Relaxed surfaces of ZnSbNi (F-43m)

Miller indices refer to the conventional cell with roughly a = 5.8 Å. A slab's termination, or an adsorbate's site, needn't be the most stable one. Unless it was free, the lattice is the bulk crystal's, which may come from another functional.

A (111) slab (3 Ni, 3 Sb and 3 Zn atoms), relaxed in RPBE with the first 3 atoms held:
9
Lattice="4.2538 0 0 -2.1269 3.6839 0 0 0 22.9631" pbc="T T F"
Sb 2.127 1.228 10.613
Ni 0 0 11.482
Zn 0 2.456 12.35
Sb 0 2.456 7.184
Ni 2.127 1.228 8.016
Zn 0 0 8.784
Sb 0 0 14.156
Ni 0 2.456 14.907
Zn 2.127 1.228 15.613

A (111) slab with H added as an adsorbate (1 H, 9 Ni, 9 Sb and 9 Zn atoms), relaxed in RPBE with the first 18 atoms held:
28
Lattice="0 7.3678 0 -6.3807 3.6839 0 0 0 22.9631" pbc="T T F"
Sb -4.254 2.456 5.934
Sb 0 2.456 5.934
Sb -2.127 6.14 5.934
Ni -2.127 1.228 6.766
Ni -4.254 4.912 6.766
Ni 0 4.912 6.766
Zn 0 0 7.534
Zn -2.127 3.684 7.534
Zn -4.254 7.368 7.534
Sb -2.127 1.228 9.363
Sb -4.254 4.912 9.363
Sb 0 4.912 9.363
Ni 0 0 10.232
Ni -2.127 3.684 10.232
Ni -4.254 7.368 10.232
Zn -4.254 2.456 11.1
Zn 0 2.456 11.1
Zn -2.127 6.14 11.1
Sb -0.026 0.016 12.849
Sb -4.28 7.383 12.849
Sb -2.134 3.688 12.905
Ni -4.276 2.488 13.635
Ni -2.166 6.143 13.635
Ni -0.027 2.472 13.847
Zn -0.004 4.937 14.368
Zn -2.151 8.587 14.368
Zn -4.322 4.951 14.477
H -5.778 5.792 15.277

A (111) slab with H added as an adsorbate (1 H, 9 Ni, 9 Sb and 9 Zn atoms), relaxed in RPBE with the first 18 atoms held:
28
Lattice="0 7.3678 0 -6.3807 3.6839 0 0 0 22.9631" pbc="T T F"
Sb -4.254 2.456 5.934
Sb 0 2.456 5.934
Sb -2.127 6.14 5.934
Ni -2.127 1.228 6.766
Ni -4.254 4.912 6.766
Ni 0 4.912 6.766
Zn 0 0 7.534
Zn -2.127 3.684 7.534
Zn -4.254 7.368 7.534
Sb -2.127 1.228 9.363
Sb -4.254 4.912 9.363
Sb 0 4.912 9.363
Ni 0 0 10.232
Ni -2.127 3.684 10.232
Ni -4.254 7.368 10.232
Zn -4.254 2.456 11.1
Zn 0 2.456 11.1
Zn -2.127 6.14 11.1
Sb -2.129 3.685 12.862
Sb -4.252 7.369 12.862
Sb 0 7.365 12.862
Ni -4.254 2.456 13.653
Ni -2.127 6.14 13.653
Ni 0 2.456 13.813
Zn -2.096 1.246 14.403
Zn -4.285 4.93 14.403
Zn 0 4.876 14.403
H 0 2.456 15.352

A (111) slab with CH3 added as an adsorbate (1 C, 3 H, 9 Ni, 9 Sb and 9 Zn atoms), relaxed in RPBE with the first 18 atoms held:
31
Lattice="0 7.3678 0 -6.3807 3.6839 0 0 0 22.9631" pbc="T T F"
Sb -4.254 2.456 5.934
Sb 0 2.456 5.934
Sb -2.127 6.14 5.934
Ni -2.127 1.228 6.766
Ni -4.254 4.912 6.766
Ni 0 4.912 6.766
Zn 0 0 7.534
Zn -2.127 3.684 7.534
Zn -4.254 7.368 7.534
Sb -2.127 1.228 9.363
Sb -4.254 4.912 9.363
Sb 0 4.912 9.363
Ni 0 0 10.232
Ni -2.127 3.684 10.232
Ni -4.254 7.368 10.232
Zn -4.254 2.456 11.1
Zn 0 2.456 11.1
Zn -2.127 6.14 11.1
Sb -6.308 3.722 12.921
Sb -2.198 3.722 12.919
Sb -4.253 7.282 12.922
Ni -0.046 2.48 13.605
Ni -2.079 6.164 13.604
Ni -4.253 9.764 13.603
Zn 0 4.908 14.246
Zn -2.125 8.593 14.246
Zn -4.26 4.921 14.741
C -4.225 4.857 16.741
H -3.362 4.266 17.077
H -5.147 4.392 17.114
H -4.145 5.875 17.146

A (111) slab with CH3 added as an adsorbate (1 C, 3 H, 9 Ni, 9 Sb and 9 Zn atoms), relaxed in RPBE with the first 18 atoms held:
31
Lattice="0 7.3678 0 -6.3807 3.6839 0 0 0 22.9631" pbc="T T F"
Zn -2.127 1.228 6.1
Zn -4.254 4.912 6.1
Zn 0 4.912 6.1
Ni -4.254 2.456 6.806
Ni 0 2.456 6.806
Ni -2.127 6.14 6.806
Sb 0 0 7.557
Sb -2.127 3.684 7.557
Sb -4.254 7.368 7.557
Zn -4.254 2.456 9.363
Zn 0 2.456 9.363
Zn -2.127 6.14 9.363
Ni 0 0 10.232
Ni -2.127 3.684 10.232
Ni -4.254 7.368 10.232
Sb -2.127 1.228 11.1
Sb -4.254 4.912 11.1
Sb 0 4.912 11.1
Zn -2.14 3.692 12.93
Zn -4.24 7.375 12.93
Zn 0 7.352 12.93
Ni -4.237 4.902 13.696
Ni 0 4.931 13.696
Ni -2.144 8.586 13.696
Sb -4.254 2.456 14.543
Sb 0 2.456 14.519
Sb -2.127 6.14 14.543
C 0 2.456 16.728
H -0.902 2.976 17.07
H -6.38 5.099 17.07
H -5.479 6.661 17.07

A (111) slab (9 Ni, 9 Sb and 9 Zn atoms), relaxed in RPBE with the first 18 atoms held:
27
Lattice="0 7.3678 0 -6.3807 3.6839 0 0 0 22.9631" pbc="T T F"
Sb -4.254 2.456 5.934
Sb 0 2.456 5.934
Sb -2.127 6.14 5.934
Ni -2.127 1.228 6.766
Ni -4.254 4.912 6.766
Ni 0 4.912 6.766
Zn 0 0 7.534
Zn -2.127 3.684 7.534
Zn -4.254 7.368 7.534
Sb -2.127 1.228 9.363
Sb -4.254 4.912 9.363
Sb 0 4.912 9.363
Ni 0 0 10.232
Ni -2.127 3.684 10.232
Ni -4.254 7.368 10.232
Zn -4.254 2.456 11.1
Zn 0 2.456 11.1
Zn -2.127 6.14 11.1
Sb 0 0 12.902
Sb -2.127 3.684 12.902
Sb -4.254 7.368 12.902
Ni -4.254 2.456 13.657
Ni 0 2.456 13.657
Ni -2.127 6.14 13.657
Zn -2.127 1.228 14.346
Zn -4.254 4.912 14.348
Zn 0 4.912 14.346
